Relaxed crystal structures

K2Te5 (C2/m), relaxed in r2SCAN:
{"group": "C2/m", "cell": {"a": 11.241, "b": 9.063, "c": 5.821, "beta": 115.8}, "sites": [["K", "4i", 0.3151, 0, 0.645], ["Te", "2a", 0, 0, 0], ["Te", "8j", 0.0927, 0.2443, 0.7557]]}

Cs2Te5 (C2/m), relaxed in r2SCAN:
{"group": "C2/m", "cell": {"a": 12.299, "b": 9.581, "c": 5.852, "beta": 117.42}, "sites": [["Cs", "4i", 0.321, 0, 0.6403], ["Te", "2a", 0, 0, 0], ["Te", "8j", 0.0881, 0.228, 0.7565]]}
